Relaxed crystal structures

Y2PtAs2 (P63/mmc), relaxed in r2SCAN:
{"group": "P6_3/mmc", "cell": {"a": 4.234, "c": 14.342}, "sites": [["Y", "4f", "1/3", "2/3", 0.1154], ["Pt", "2b", 0, 0, 0.25], ["As", "2a", 0, 0, 0], ["As", "2d", "1/3", "2/3", 0.75]]}

La2PtAs2 (P63/mmc), relaxed in r2SCAN:
{"group": "P6_3/mmc", "cell": {"a": 4.377, "c": 15.335}, "sites": [["La", "4f", "1/3", "2/3", 0.1179], ["Pt", "2b", 0, 0, 0.25], ["As", "2a", 0, 0, 0], ["As", "2d", "1/3", "2/3", 0.75]]}

Ce2PtAs2 (P63/mmc), relaxed in r2SCAN:
{"group": "P6_3/mmc", "cell": {"a": 4.338, "c": 15.066}, "sites": [["Ce", "4f", "1/3", "2/3", 0.1175], ["Pt", "2b", 0, 0, 0.25], ["As", "2a", 0, 0, 0], ["As", "2d", "1/3", "2/3", 0.75]]}

Gd2PtAs2 (P63/mmc), relaxed in r2SCAN:
{"group": "P6_3/mmc", "cell": {"a": 4.261, "c": 14.492}, "sites": [["Gd", "4f", "1/3", "2/3", 0.1161], ["Pt", "2b", 0, 0, 0.25], ["As", "2a", 0, 0, 0], ["As", "2d", "1/3", "2/3", 0.75]]}

Eu2CdAs2 (Cmc21), relaxed in r2SCAN:
{"group": "Cmc2_1", "cell": {"a": 4.399, "b": 16.706, "c": 7.423}, "sites": [["Eu", "4a", 0, 0.2987, 0.55], ["Eu", "4a", 0, 0.4655, 0.2047], ["Cd", "4a", 0, 0.0977, 0.3648], ["As", "4a", 0, 0.0633, -0.0028], ["As", "4a", 0, 0.3218, -0.0363]]}

La2CuAs2 (P63/mmc), relaxed in r2SCAN:
{"group": "P6_3/mmc", "cell": {"a": 4.259, "c": 15.615}, "sites": [["La", "4f", "1/3", "2/3", 0.1118], ["Cu", "2b", 0, 0, 0.25], ["As", "2a", 0, 0, 0], ["As", "2d", "1/3", "2/3", 0.75]]}
